Relaxed structures from a DFT study of these cases:
- an O vacancy with added 2 H near the interface of amorphous HfO2 on amorphous In2O3
- an O vacancy near the interface of amorphous HfO2 on amorphous In2O3

They can include metastable forms and reference structures, such as a clean host or a free molecule. Learned potentials proposed many of the starting structures, and made any amorphous part.

A periodic cell (H2Hf40In52O157, charge +1, net moment 1 μB), relaxed in r2SCAN:
251
Lattice="11 0 0 0 11 0 0 0 26.2338" pbc="T T T"
O 9.556 7.146 0.244
Hf 7.735 8.142 0.185
Hf 5.684 5.42 0.329
O 5.86 9.453 0.271
O 0.02 4.589 0.413
In 1.867 5.69 0.48
O 3.98 6.387 0.523
In 9.858 0.235 0.633
O 1.079 0.822 0.58
O 7.738 0.892 0.758
O 2.732 3.668 1
O 2.818 9.65 1.105
In 5.733 0.328 1.398
In 0.773 2.917 1.428
In 4.334 8.25 1.363
O 3.785 1.255 1.603
O 6.586 7.146 1.637
O 8.698 9.346 1.64
O 9.919 1.992 1.908
In 10.753 8.289 1.86
O 1.541 7.189 2.035
In 7.929 2.848 2.058
O 5.629 4.565 2.121
In 2.13 0.124 2.445
O 6.106 1.989 2.666
In 4.205 3.048 2.696
O 1.009 4.71 2.931
O 0.233 10.122 3.052
O 8.235 4.657 3.201
O 5.644 10.143 3.235
O 1.368 1.919 3.309
In 7.518 9.165 3.298
O 4.315 7.443 3.362
In 6.42 5.967 3.465
In 10.172 5.325 3.647
In 2.392 6.389 3.741
O 10.024 7.436 3.715
In 10.301 1.416 3.94
O 8.266 1.934 4.092
O 3.517 4.498 4.167
O 7.13 7.594 4.504
O 2.698 10.513 4.502
In 6.353 0.909 4.572
O 4.332 1.981 4.652
In 1.6 3.565 4.666
O 10.435 3.408 4.837
In 4.272 9.011 4.816
O 7.921 10.371 4.944
In 0.805 9.523 5.018
O 2.269 7.987 5.227
In 8.248 3.631 5.39
O 6.387 5.026 5.422
O 1.29 5.547 5.577
In 8.925 7.519 5.606
O 10.739 0.408 5.695
O 9.255 5.501 5.746
In 4.8 3.688 5.819
In 3.208 0.834 6.123
O 6.694 2.402 6.191
O 5.129 10.676 6.154
O 1.837 2.53 6.459
O 10.386 8.813 6.482
O 4.628 7.895 6.625
In 9.017 10.496 6.663
In 2.624 6.684 6.949
In 10.802 4.819 6.987
O 4.165 5.163 7.246
In 6.01 6.312 7.161
O 7.62 7.825 7.22
In 0.327 1.548 7.539
O 4.221 2.297 7.465
O 9.678 3.049 7.491
O 1.893 10.868 7.611
In 6.027 1.333 7.832
In 5.733 9.305 7.87
O 7.427 10.733 8.072
O 1.556 4.961 8.165
O 10.137 0.05 8.406
In 2.975 3.56 8.537
O 10.05 6.164 8.532
O 1.636 7.627 8.511
O 7.243 5.128 8.611
In 0.4 9.265 8.591
O 4.722 10.915 8.975
In 8.212 7.129 9.148
O 5.919 7.62 9.117
In 8.653 3.478 9.315
O 1.481 2.143 9.384
In 2.676 0.313 9.584
O 6.625 2.358 9.569
O 9.571 8.779 9.672
In 0.886 6.042 9.801
O 10.35 4.492 10.039
In 8.652 10.767 9.989
O 4.004 4.147 10.212
In 5.992 4.452 10.189
O 1.383 9.934 10.416
O 9.352 1.83 10.599
In 5.616 0.778 10.805
O 6.687 9.965 10.832
In 0.339 2.862 11.093
O 7.881 7.297 11.223
O 3.504 7.398 11.235
In 5.63 7.973 11.175
O 3.643 1.059 11.294
O 7.793 4.249 11.281
O 1.631 4.738 11.504
O 0.459 7.159 11.481
O 5.7 5.875 11.746
In 9.674 8.248 11.823
In 1.973 8.616 11.916
In 3.628 5.407 11.998
O 9.04 10.281 12.037
In 8.276 2.585 12.402
O 6.723 1.194 12.469
O 1.023 1.677 12.781
O 10.21 3.685 12.806
In 7.641 5.828 12.767
In 3.089 2.156 12.964
In 0.196 5.521 12.984
O 4.388 3.707 13.145
O 5.782 8.68 13.178
In 7.142 10.252 13.176
O 0.196 9.028 13.338
O 9.467 6.782 13.419
O 3.103 9.082 13.58
In 10.267 10.858 13.605
O 9.26 1.618 14.009
O 7.183 3.539 14.133
O 3.953 6.125 14.183
O 1.496 4.091 14.26
O 3.64 1.017 14.587
Hf 0.15 2.675 14.577
O 6.668 6.053 14.597
O 8.777 9.432 14.625
Hf 5.363 4.354 14.817
O 0.764 6.524 14.761
Hf 4.514 8.148 14.761
In 2.235 10.44 14.868
O 6.876 0.394 15.123
O 0.498 0.571 15.172
Hf 10.454 8.045 15.174
Hf 2.405 5.573 15.533
Hf 7.916 2.246 15.582
O 9.67 3.675 15.597
O 6.242 8.5 15.806
O 1.192 8.877 15.8
O 3.55 3.913 15.948
O 3.904 9.793 16.06
Hf 4.901 0.657 16.187
O 5.877 2.658 16.225
O 9.172 6.571 16.241
O 3.322 7.252 16.373
Hf 7.114 6.862 16.46
Hf 8.023 10.116 16.483
O 9.119 0.868 16.576
O 0.884 2.492 16.604
O 5.657 5.39 16.727
O 9.982 9.407 16.876
Hf 9.369 4.764 17.228
Hf 0.081 0.805 17.409
O 8.023 3.264 17.433
O 1.672 5.129 17.367
Hf 2.192 8.483 17.513
O 6.228 10.758 17.472
O 3.594 1.198 17.581
Hf 2.559 3.192 17.658
O 7.794 8.399 17.793
Hf 6.227 4 17.997
O 1.467 10.422 17.965
O 0.468 7.497 18.086
O 7.635 5.638 18.229
O 4.412 3.387 18.57
O 10.533 4.459 18.776
Hf 9.806 8.665 18.787
O 8.424 10.427 18.815
O 1.517 1.77 18.974
H 2.649 6.867 19.023
O 10.089 1.565 19.057
Hf 6.51 9.709 19.136
O 3.25 9.082 19.21
Hf 1 5.84 19.319
Hf 2.934 0.208 19.377
O 5.789 7.845 19.36
O 2.138 4.075 19.622
H 4.086 5.676 19.75
O 4.974 10.865 19.849
O 9.08 7.163 19.892
O 6.22 4.422 20.085
Hf 0.235 2.949 20.16
Hf 7.16 6.397 20.201
O 10.452 9.882 20.254
Hf 8.93 0.608 20.439
Hf 3.991 7.462 20.366
Hf 4.14 3.77 20.527
O 7.216 1.805 20.627
O 0.537 7.392 20.648
O 3.636 1.752 20.819
O 7.15 10.244 21.065
O 0.235 4.908 21.185
O 1.923 10.762 21.192
O 8.421 5.157 21.32
O 9.584 2.498 21.353
Hf 5.592 0.83 21.516
O 5.509 6.672 21.496
Hf 0.868 9.095 21.685
Hf 7.462 3.499 21.849
Hf 9.895 6.545 21.856
O 2.83 7.969 21.934
O 1.096 2.492 21.99
O 3.187 4.773 22
O 7.824 7.612 21.985
O 5.372 2.89 22.151
O 9.318 0.137 22.383
O 10.045 8.536 22.632
O 4.276 10.929 22.725
Hf 2.48 1.07 22.808
Hf 8.053 9.568 22.883
Hf 1.32 4.453 23.023
O 6.469 4.786 23.222
O 0.669 6.461 23.206
Hf 10.236 1.791 23.302
Hf 6.492 6.812 23.355
O 8.217 2.79 23.543
O 6.806 0.33 23.558
Hf 4.449 4.397 23.63
O 6.197 8.835 23.667
O 0.817 0.611 23.811
O 2.995 2.826 23.816
O 1.226 9.046 23.753
O 9.241 6.29 23.897
O 4.572 6.438 23.937
Hf 2.665 7.316 23.938
O 10.763 3.663 24.018
O 2.506 5.237 24.524
Hf 5.055 10.313 24.526
Hf 10.511 7.883 24.663
O 8.626 9.022 24.79
O 3.149 0.416 24.858
O 3.569 8.895 24.889
O 9.372 1.14 25.044
Hf 7.437 1.769 25.112
In 9.418 4.768 25.348
O 6.92 6.56 25.397
O 4.997 3.857 25.51
Hf 1.819 10.048 25.546
O 5.489 1.121 25.605
O 1.341 7.424 25.576
In 3.54 2.222 25.88
O 7.814 3.659 26.229
O 10.905 9.492 26.217

A periodic cell (H2Hf40In52O157, charge +1, net moment 1 μB), relaxed in r2SCAN:
251
Lattice="11 0 0 0 11 0 0 0 26.2338" pbc="T T T"
Hf 7.554 8.154 0.004
O 0.041 9.583 0.081
O 1.529 1.068 0.196
O 9.478 7.146 0.154
Hf 5.44 5.503 0.256
O 5.799 9.512 0.272
In 9.524 0.022 0.46
O 10.871 4.584 0.528
O 3.749 6.483 0.498
O 7.581 0.864 0.666
In 1.706 5.723 0.829
O 2.662 3.725 0.945
O 2.882 9.842 1.026
In 0.724 2.816 1.224
In 5.651 0.371 1.41
In 4.213 8.285 1.449
O 6.377 7.252 1.502
O 8.61 9.29 1.524
O 3.798 1.35 1.624
O 9.927 1.753 1.703
In 10.749 8.427 1.936
In 7.979 2.843 2.014
O 5.497 4.673 2.037
O 1.608 7.483 2.125
In 2.197 0.191 2.476
O 6.121 2.075 2.612
In 4.188 3.129 2.69
O 8.242 4.78 2.845
O 1.082 4.981 2.894
O 1.354 2.016 3.143
O 0.245 10.267 3.075
O 5.611 10.187 3.212
In 7.471 9.19 3.252
In 6.484 5.949 3.373
O 4.263 7.514 3.422
In 10.116 5.36 3.508
O 9.995 7.486 3.665
In 10.315 1.376 3.803
In 2.352 6.532 3.865
O 8.298 2.015 4.014
O 3.502 4.53 4.178
O 7.162 7.578 4.414
In 6.366 0.972 4.533
O 2.716 10.597 4.479
O 4.38 2.011 4.625
O 10.437 3.436 4.564
In 1.563 3.649 4.601
In 4.27 9.07 4.873
O 7.931 10.442 4.853
In 0.836 9.669 5.093
O 2.258 8.112 5.347
O 6.448 5 5.351
In 8.362 3.569 5.496
O 9.275 5.504 5.597
O 1.322 5.611 5.603
In 8.952 7.542 5.59
O 10.708 0.52 5.657
In 4.814 3.732 5.79
In 3.237 0.903 6.122
O 6.753 2.369 6.191
O 5.125 10.693 6.156
O 1.842 2.574 6.373
O 10.358 8.911 6.444
O 4.641 7.903 6.646
In 8.989 10.575 6.62
In 10.79 5.019 7.002
In 2.665 6.755 7.042
In 6.057 6.321 7.1
O 7.588 7.875 7.144
O 4.214 5.195 7.249
O 4.24 2.353 7.448
O 9.684 3.162 7.379
In 0.346 1.613 7.494
O 1.886 10.899 7.556
In 6.033 1.369 7.852
In 5.738 9.325 7.872
O 7.422 10.752 8.074
O 1.589 5.045 8.172
O 10.088 6.496 8.309
O 10.132 0.124 8.366
In 2.994 3.623 8.529
O 7.307 5.147 8.587
O 1.706 7.724 8.614
In 0.358 9.282 8.553
O 4.718 10.954 8.995
In 8.26 7.187 9.076
O 5.982 7.644 9.116
O 1.522 2.171 9.346
In 8.718 3.515 9.31
In 2.663 0.334 9.559
O 6.652 2.382 9.592
In 0.691 6.095 9.722
O 9.561 8.868 9.694
O 10.442 4.396 10.016
In 8.644 10.822 9.967
O 4.055 4.144 10.211
In 6.045 4.489 10.159
O 1.324 10.01 10.44
O 9.351 1.824 10.629
In 5.593 0.822 10.831
O 6.67 9.998 10.887
In 0.366 2.893 11.072
O 7.916 7.311 11.2
In 5.678 7.996 11.163
O 3.605 1.054 11.337
O 7.829 4.278 11.312
O 3.574 7.428 11.265
O 0.467 7.163 11.484
O 1.665 4.714 11.587
O 5.72 5.884 11.749
In 9.684 8.281 11.805
In 2.006 8.623 11.824
In 3.644 5.405 11.944
O 9.037 10.307 12.046
In 8.276 2.593 12.407
O 6.704 1.221 12.507
O 0.966 1.622 12.77
In 7.653 5.872 12.751
O 10.223 3.682 12.902
In 3.066 2.175 12.989
In 0.216 5.52 12.968
O 4.39 3.703 13.166
O 5.807 8.659 13.213
In 7.167 10.261 13.161
In 10.492 0.041 13.287
O 0.189 9.084 13.327
O 9.493 6.803 13.425
O 3.091 9.072 13.565
O 9.235 1.577 14.021
O 7.169 3.51 14.19
O 3.936 6.098 14.2
O 1.532 4.003 14.321
O 3.619 1.016 14.628
Hf 0.098 2.692 14.612
O 6.664 6.038 14.6
Hf 4.501 8.099 14.7
O 8.685 9.29 14.652
Hf 5.362 4.325 14.813
O 0.75 6.47 14.797
In 2.203 10.439 14.809
O 6.844 0.361 15.143
Hf 10.417 8.057 15.103
O 0.477 0.585 15.163
Hf 2.406 5.54 15.542
Hf 7.882 2.205 15.592
O 9.639 3.639 15.677
O 1.177 8.862 15.75
O 6.127 8.458 15.873
O 3.546 3.864 15.995
O 3.804 9.769 16.127
Hf 4.894 0.622 16.202
O 5.84 2.614 16.264
O 9.142 6.535 16.277
O 3.34 7.197 16.401
Hf 8.05 10.064 16.429
Hf 7.07 6.846 16.457
O 9.098 0.829 16.577
O 0.853 2.474 16.698
O 5.627 5.36 16.734
O 10.008 9.351 16.874
Hf 9.293 4.762 17.264
Hf 0.02 0.758 17.359
Hf 2.274 8.569 17.384
O 7.965 3.241 17.477
O 1.789 5.131 17.458
O 6.25 10.763 17.501
O 3.639 1.131 17.679
Hf 2.557 3.146 17.673
O 7.792 8.384 17.762
O 1.456 10.437 17.933
Hf 6.176 3.989 18.016
O 0.651 7.488 18.132
O 7.552 5.627 18.29
O 4.378 3.354 18.64
O 10.536 4.52 18.778
Hf 9.914 8.622 18.807
O 8.552 10.376 18.79
O 10.089 1.566 19.032
O 1.556 1.716 19.106
Hf 6.646 9.658 19.07
Hf 1.023 5.787 19.327
H 3.459 6.448 19.344
O 3.041 8.933 19.332
Hf 2.875 0.112 19.362
O 5.782 7.894 19.447
O 2.128 4.022 19.659
O 8.989 7.216 19.897
H 3.354 6.193 20.049
O 4.919 10.494 19.963
Hf 0.195 2.939 20.133
O 6.042 4.466 20.154
Hf 7.047 6.452 20.255
O 10.527 9.87 20.272
Hf 8.969 0.545 20.427
O 7.141 1.663 20.552
Hf 4.121 3.468 20.617
O 0.471 7.349 20.633
O 3.663 1.495 20.935
Hf 4.329 8.499 21.012
O 7.272 10.162 21.037
O 0.2 4.895 21.171
O 9.498 2.495 21.303
O 8.347 5.147 21.3
O 1.99 10.623 21.288
Hf 5.695 0.595 21.605
Hf 7.407 3.424 21.741
O 5.445 6.914 21.666
Hf 0.873 8.983 21.748
Hf 9.826 6.522 21.841
O 3.237 4.649 21.921
O 0.995 2.503 21.979
O 7.787 7.629 22.003
O 2.74 7.894 22.087
O 5.387 2.668 22.178
O 9.309 0.129 22.388
O 4.764 9.88 22.443
O 10.029 8.519 22.635
Hf 2.296 1.09 22.751
Hf 8.136 9.525 22.946
Hf 1.235 4.462 23.025
O 6.38 4.701 23.079
O 0.535 6.43 23.229
Hf 10.098 1.85 23.325
O 8.082 2.696 23.439
Hf 6.644 6.642 23.438
O 6.698 0.217 23.478
Hf 4.387 4.361 23.646
O 0.71 0.628 23.815
O 2.908 2.791 23.812
O 9.035 6.34 23.84
O 1.198 8.998 23.856
O 10.664 3.724 24.017
Hf 2.652 7.256 24.131
O 4.7 6.343 24.189
O 6.564 8.602 24.209
O 3.287 0.239 24.318
O 2.53 5.206 24.388
Hf 5.106 10.137 24.574
Hf 10.506 7.882 24.709
O 8.86 9.259 24.879
O 9.225 1.191 25.009
O 3.569 8.831 24.996
Hf 7.274 1.882 25.127
O 5.354 1.055 25.524
O 5.003 3.773 25.485
In 9.285 4.965 25.489
O 7.047 6.281 25.482
Hf 1.849 10.21 25.489
O 1.23 7.221 25.625
In 3.422 2.163 25.859
O 7.84 3.564 26.172

A periodic cell (H2Hf40In52O157, charge +1, net moment 1 μB), relaxed in r2SCAN:
251
Lattice="11 0 0 0 11 0 0 0 26.2338" pbc="T T T"
O 9.532 7.124 0.234
Hf 7.724 8.128 0.223
O 5.854 9.467 0.21
Hf 5.551 5.526 0.322
O 0.019 4.559 0.377
O 1.069 0.834 0.534
O 3.861 6.494 0.486
In 9.847 0.225 0.653
O 7.747 0.848 0.733
In 1.791 5.711 0.689
O 2.733 3.691 0.959
O 2.815 9.717 1.073
In 5.741 0.35 1.383
In 0.773 2.901 1.389
In 4.31 8.311 1.455
O 3.795 1.291 1.564
O 6.458 7.191 1.592
O 8.68 9.318 1.653
O 9.901 1.997 1.883
In 10.741 8.349 1.919
In 7.94 2.921 2.064
O 5.572 4.627 2.079
O 1.565 7.331 2.092
In 2.14 0.167 2.449
O 6.119 2.032 2.611
In 4.201 3.08 2.693
O 1.033 4.813 2.853
O 8.274 4.835 2.88
O 0.197 10.221 3.025
O 5.612 10.155 3.176
O 1.378 1.981 3.256
In 7.5 9.232 3.344
In 6.498 5.955 3.444
O 4.276 7.495 3.412
In 10.147 5.353 3.598
In 2.365 6.473 3.818
O 10.094 7.482 3.761
In 10.279 1.474 3.921
O 8.244 2.099 4.103
O 3.513 4.522 4.16
O 7.199 7.593 4.463
O 2.67 10.578 4.481
In 6.337 0.991 4.572
O 4.359 2.006 4.636
In 1.597 3.624 4.638
O 10.458 3.462 4.753
In 4.225 9.059 4.861
O 7.903 10.514 4.908
In 0.774 9.604 5.015
O 2.235 8.078 5.292
O 6.422 5.009 5.399
In 8.294 3.595 5.6
O 9.223 5.501 5.638
O 1.305 5.602 5.559
O 10.706 0.49 5.68
In 8.969 7.532 5.657
In 4.795 3.72 5.82
In 3.2 0.873 6.133
O 5.087 10.678 6.152
O 6.684 2.387 6.254
O 1.837 2.567 6.42
O 10.358 8.923 6.471
O 4.605 7.904 6.643
In 8.977 10.572 6.664
In 10.779 4.955 6.963
In 2.632 6.754 7.007
In 6.016 6.335 7.142
O 4.175 5.193 7.246
O 7.564 7.899 7.167
O 9.644 3.139 7.439
In 0.332 1.605 7.522
O 4.205 2.332 7.47
O 1.874 10.908 7.618
In 5.998 1.375 7.919
In 5.706 9.333 7.871
O 1.552 5.033 8.142
O 7.395 10.76 8.096
O 10.049 6.453 8.257
O 10.112 0.136 8.395
In 2.966 3.625 8.532
O 7.285 5.139 8.6
O 1.681 7.721 8.582
In 0.382 9.322 8.555
O 4.702 10.95 9.041
In 8.254 7.184 9.068
O 5.947 7.646 9.109
O 1.498 2.182 9.367
In 8.716 3.533 9.357
In 2.659 0.362 9.612
O 6.624 2.37 9.658
In 0.65 6.113 9.668
O 9.568 8.863 9.675
In 8.621 10.818 9.982
O 10.426 4.432 10.083
O 4.037 4.172 10.194
In 6.03 4.473 10.174
O 1.324 10.01 10.459
O 9.34 1.826 10.649
In 5.569 0.82 10.904
O 6.66 10.002 10.905
In 0.363 2.89 11.085
O 7.914 7.318 11.178
In 5.667 8.005 11.155
O 7.816 4.268 11.334
O 3.569 7.431 11.252
O 3.585 1.104 11.388
O 0.472 7.146 11.452
O 1.682 4.68 11.604
O 5.72 5.899 11.733
In 9.694 8.274 11.776
In 2.001 8.609 11.831
In 3.646 5.412 11.939
O 9.037 10.29 12.045
In 8.271 2.583 12.431
O 6.714 1.19 12.568
In 7.647 5.888 12.732
O 0.953 1.591 12.762
O 10.225 3.667 12.91
In 0.201 5.508 12.917
In 3.033 2.248 13.049
O 4.453 3.702 13.14
O 5.826 8.639 13.214
In 7.189 10.232 13.189
In 10.501 0.019 13.275
O 0.188 9.058 13.298
O 9.489 6.803 13.399
O 3.112 9.06 13.558
O 9.24 1.545 14.029
O 7.194 3.497 14.212
O 3.947 6.092 14.167
O 1.607 3.916 14.271
Hf 0.115 2.661 14.595
O 6.667 6.044 14.579
O 3.625 1.029 14.653
Hf 4.523 8.082 14.697
O 8.677 9.276 14.669
Hf 5.391 4.319 14.805
O 0.75 6.422 14.752
In 2.218 10.437 14.784
Hf 10.41 8.028 15.083
O 6.842 0.325 15.214
O 0.479 0.553 15.154
Hf 2.415 5.511 15.496
Hf 7.91 2.182 15.606
O 9.672 3.618 15.656
O 1.174 8.842 15.706
O 6.15 8.444 15.889
O 3.586 3.864 15.959
O 3.806 9.754 16.111
Hf 4.906 0.606 16.213
O 9.177 6.521 16.249
O 5.875 2.582 16.287
Hf 7.108 6.823 16.442
O 3.343 7.168 16.359
Hf 8.044 10.034 16.47
O 9.107 0.793 16.598
O 0.883 2.465 16.641
O 5.687 5.342 16.725
O 9.997 9.304 16.859
Hf 9.366 4.738 17.253
Hf 2.276 8.543 17.325
Hf 0.045 0.779 17.359
O 1.763 5.091 17.394
O 8.034 3.215 17.466
Hf 2.578 3.153 17.637
O 6.18 10.696 17.603
O 3.663 1.142 17.694
O 7.803 8.342 17.807
O 1.439 10.406 17.923
Hf 6.243 3.961 18.002
O 0.667 7.472 18.11
O 7.637 5.599 18.251
O 4.399 3.443 18.575
O 10.587 4.47 18.771
Hf 9.944 8.607 18.79
O 8.521 10.342 18.808
O 10.086 1.56 19.029
O 1.512 1.702 19
Hf 6.638 9.573 19.119
O 3.132 8.926 19.222
Hf 2.811 0.153 19.34
Hf 1.096 5.79 19.313
O 5.774 7.773 19.354
H 3.086 6.219 19.475
O 2.159 3.97 19.628
O 9.1 7.167 19.883
Hf 0.238 2.925 20.146
O 6.157 4.418 20.1
O 4.874 10.506 20.125
Hf 7.172 6.359 20.206
O 10.526 9.864 20.253
Hf 8.973 0.565 20.415
Hf 4.128 3.558 20.545
Hf 3.991 7.522 20.482
O 7.223 1.768 20.576
O 0.577 7.373 20.634
O 3.692 1.638 20.784
H 4.455 10.079 20.902
O 7.222 10.22 21.038
O 0.28 4.885 21.161
O 1.949 10.71 21.207
O 9.595 2.466 21.337
O 8.475 5.109 21.253
O 5.474 6.632 21.48
Hf 5.774 0.792 21.711
Hf 0.877 9.054 21.723
Hf 7.503 3.476 21.817
Hf 9.931 6.5 21.841
O 3.269 4.759 21.896
O 1.127 2.449 21.957
O 7.814 7.565 21.957
O 2.86 8.02 22.016
O 5.424 2.8 22.193
O 9.349 0.1 22.365
O 10.04 8.497 22.618
O 4.281 10.855 22.695
Hf 2.509 1.04 22.807
Hf 8.097 9.515 22.866
Hf 1.357 4.421 22.997
O 6.492 4.792 23.13
O 0.693 6.437 23.171
Hf 10.246 1.766 23.301
Hf 6.522 6.797 23.388
O 6.801 0.329 23.467
O 8.226 2.743 23.498
Hf 4.471 4.41 23.602
O 6.186 8.837 23.589
O 3.029 2.823 23.746
O 0.842 0.581 23.805
O 1.192 9.004 23.807
O 9.235 6.262 23.862
O 10.782 3.652 23.967
O 4.609 6.442 23.973
Hf 2.644 7.279 24.041
O 2.563 5.202 24.435
Hf 5.043 10.255 24.563
Hf 10.497 7.857 24.693
O 3.175 0.444 24.826
O 8.588 8.98 24.774
O 3.533 8.914 24.899
O 9.386 1.105 25.021
Hf 7.466 1.797 25.148
In 9.428 4.772 25.342
O 6.929 6.529 25.398
O 5.519 1.119 25.549
O 5.025 3.891 25.477
Hf 1.792 10.124 25.545
O 1.278 7.292 25.596
In 3.584 2.257 25.858
O 7.885 3.578 26.166
O 10.894 9.477 26.211

A periodic cell (H2Hf40In52O157, charge +2), relaxed in r2SCAN:
251
Lattice="11 0 0 0 11 0 0 0 26.2338" pbc="T T T"
O 10.873 9.463 0.008
Hf 7.708 8.114 0.235
O 5.833 9.454 0.246
Hf 5.522 5.508 0.327
O 9.516 7.118 0.263
O 10.979 4.546 0.409
O 3.83 6.473 0.512
O 1.053 0.815 0.556
In 9.823 0.207 0.651
O 7.728 0.833 0.743
In 1.76 5.692 0.701
O 2.711 3.672 0.984
O 2.786 9.694 1.112
In 5.724 0.336 1.392
In 0.756 2.878 1.392
In 4.292 8.296 1.441
O 3.781 1.272 1.59
O 6.447 7.181 1.621
O 8.661 9.309 1.675
O 9.893 1.969 1.886
In 10.72 8.339 1.927
In 7.93 2.878 2.049
O 5.552 4.619 2.092
O 1.529 7.311 2.117
In 2.124 0.156 2.463
O 6.102 2.022 2.623
In 4.185 3.07 2.7
O 1.027 4.8 2.87
O 8.254 4.765 2.957
O 0.186 10.207 3.066
O 5.614 10.166 3.219
O 1.369 1.968 3.273
In 6.494 5.935 3.444
O 4.25 7.505 3.413
In 7.479 9.197 3.351
In 10.141 5.336 3.598
In 2.356 6.464 3.827
O 10.053 7.458 3.759
In 10.28 1.437 3.916
O 8.244 2.033 4.096
O 3.501 4.513 4.175
O 7.174 7.57 4.486
O 2.67 10.567 4.499
In 6.336 0.967 4.566
O 4.351 1.999 4.645
In 1.578 3.616 4.647
O 10.438 3.436 4.74
In 4.225 9.054 4.862
O 7.894 10.463 4.931
In 0.784 9.597 5.04
O 2.235 8.065 5.314
O 6.416 5.001 5.404
In 8.3 3.581 5.545
O 1.29 5.592 5.572
O 10.707 0.479 5.693
O 9.227 5.486 5.66
In 8.965 7.517 5.651
In 4.792 3.715 5.817
In 3.198 0.874 6.132
O 6.688 2.384 6.232
O 5.091 10.682 6.162
O 1.832 2.563 6.431
O 10.361 8.902 6.475
O 4.618 7.903 6.641
In 8.986 10.556 6.663
In 10.771 4.95 6.996
In 2.633 6.74 7.016
In 6.027 6.331 7.13
O 4.184 5.191 7.249
O 7.58 7.891 7.174
O 9.644 3.118 7.425
In 0.33 1.594 7.526
O 4.206 2.328 7.468
O 1.878 10.893 7.606
In 6 1.361 7.884
In 5.726 9.325 7.863
O 1.566 5.029 8.146
O 7.404 10.758 8.083
O 10.079 6.466 8.282
O 10.121 0.116 8.394
In 2.967 3.613 8.534
O 7.289 5.141 8.588
O 1.698 7.708 8.6
In 0.378 9.288 8.563
O 4.713 10.941 9.02
In 8.27 7.17 9.072
O 5.954 7.639 9.1
In 8.705 3.505 9.335
O 1.506 2.166 9.364
In 2.665 0.342 9.59
O 6.638 2.372 9.612
In 0.68 6.085 9.702
O 9.569 8.858 9.682
O 10.435 4.392 10.015
In 8.633 10.812 9.979
O 4.047 4.143 10.196
In 6.035 4.474 10.162
O 1.337 9.996 10.447
O 9.341 1.816 10.637
In 5.588 0.817 10.864
O 6.688 10.006 10.872
In 0.358 2.892 11.078
In 5.688 7.994 11.138
O 7.924 7.306 11.178
O 3.585 7.422 11.248
O 7.828 4.27 11.304
O 3.603 1.078 11.352
O 0.468 7.155 11.464
O 1.67 4.718 11.555
O 5.728 5.887 11.727
In 9.694 8.277 11.79
In 2.014 8.599 11.821
In 3.651 5.399 11.935
O 9.057 10.295 12.04
In 8.283 2.599 12.421
O 6.724 1.211 12.519
In 7.658 5.872 12.733
O 0.97 1.609 12.752
O 10.235 3.685 12.89
In 3.055 2.219 13.008
In 0.226 5.517 12.95
O 4.449 3.687 13.133
O 5.849 8.656 13.172
In 7.2 10.26 13.172
In 10.495 0.031 13.295
O 0.221 9.083 13.313
O 9.495 6.808 13.409
O 3.126 9.028 13.556
O 9.264 1.58 14.018
O 3.944 6.068 14.148
O 7.213 3.538 14.192
O 1.592 3.973 14.259
O 3.628 1.002 14.601
Hf 0.134 2.682 14.599
O 6.642 6.084 14.56
Hf 4.573 8.039 14.639
O 8.69 9.305 14.642
In 2.211 10.422 14.739
Hf 5.389 4.331 14.797
O 0.755 6.446 14.778
O 6.876 0.377 15.143
O 0.507 0.566 15.147
Hf 10.416 8.052 15.084
Hf 2.419 5.53 15.531
Hf 7.943 2.214 15.6
O 9.685 3.647 15.662
O 1.191 8.822 15.748
O 6.158 8.446 15.852
O 3.579 3.874 15.965
O 3.83 9.78 16.092
Hf 4.917 0.683 16.182
O 5.889 2.618 16.255
O 9.205 6.54 16.287
O 3.397 7.174 16.336
Hf 7.122 6.837 16.439
Hf 8.026 10.082 16.435
O 9.134 0.812 16.583
O 0.901 2.495 16.631
O 5.703 5.352 16.712
O 9.992 9.303 16.845
Hf 9.378 4.742 17.286
Hf 2.469 8.681 17.251
Hf 0.103 0.801 17.381
O 1.778 5.146 17.446
O 8.04 3.225 17.476
O 6.201 10.725 17.47
O 3.66 1.193 17.644
Hf 2.603 3.136 17.659
O 7.765 8.378 17.786
O 1.521 10.457 17.9
Hf 6.25 3.983 18.01
O 7.638 5.617 18.255
O 0.762 7.632 18.291
O 4.416 3.451 18.596
O 10.618 4.452 18.79
Hf 9.712 8.682 18.754
O 8.44 10.388 18.798
O 10.101 1.519 19.05
O 1.53 1.718 18.992
Hf 6.508 9.67 19.11
H 0.948 7.966 19.209
O 3.139 8.946 19.217
Hf 2.899 0.149 19.408
Hf 1.169 5.701 19.404
O 5.799 7.822 19.393
H 3.151 6.291 19.633
O 2.189 3.956 19.666
O 9.14 7.13 19.882
O 4.915 10.651 19.95
O 6.167 4.434 20.106
Hf 0.237 2.882 20.17
Hf 7.171 6.372 20.227
O 10.469 9.808 20.235
Hf 8.933 0.57 20.435
O 7.201 1.749 20.588
Hf 4.162 3.577 20.583
Hf 4.04 7.675 20.585
O 0.682 7.34 20.704
O 3.659 1.65 20.815
O 7.19 10.191 21.036
O 0.282 4.854 21.183
O 1.906 10.712 21.21
O 9.581 2.443 21.342
O 8.452 5.095 21.286
O 5.47 6.627 21.504
Hf 5.651 0.7 21.587
Hf 7.469 3.442 21.83
Hf 0.848 9.067 21.77
O 3.244 4.711 21.947
Hf 9.915 6.481 21.864
O 1.103 2.427 21.987
O 7.809 7.548 21.965
O 2.844 8.04 22.103
O 5.402 2.777 22.171
O 9.336 0.073 22.366
O 10.024 8.47 22.632
O 4.243 10.863 22.735
Hf 2.489 1.027 22.839
Hf 8.047 9.516 22.881
Hf 1.342 4.397 23.043
O 6.466 4.751 23.161
O 0.64 6.391 23.226
Hf 10.23 1.736 23.307
Hf 6.538 6.757 23.412
O 6.78 0.268 23.479
O 8.217 2.718 23.507
Hf 4.453 4.381 23.635
O 6.157 8.787 23.613
O 0.82 0.543 23.819
O 2.995 2.801 23.794
O 1.161 8.979 23.845
O 9.176 6.239 23.876
O 10.764 3.613 24.001
O 4.612 6.404 24.019
Hf 2.642 7.265 24.085
O 2.543 5.186 24.478
Hf 5.035 10.254 24.554
Hf 10.472 7.829 24.711
O 8.568 8.956 24.786
O 3.148 0.42 24.865
O 3.522 8.892 24.944
O 9.363 1.058 25.018
Hf 7.443 1.744 25.125
In 9.402 4.726 25.336
O 6.917 6.505 25.432
O 5 3.861 25.513
O 5.497 1.097 25.563
O 1.259 7.286 25.628
Hf 1.776 10.095 25.571
In 3.561 2.231 25.882
O 7.869 3.536 26.17
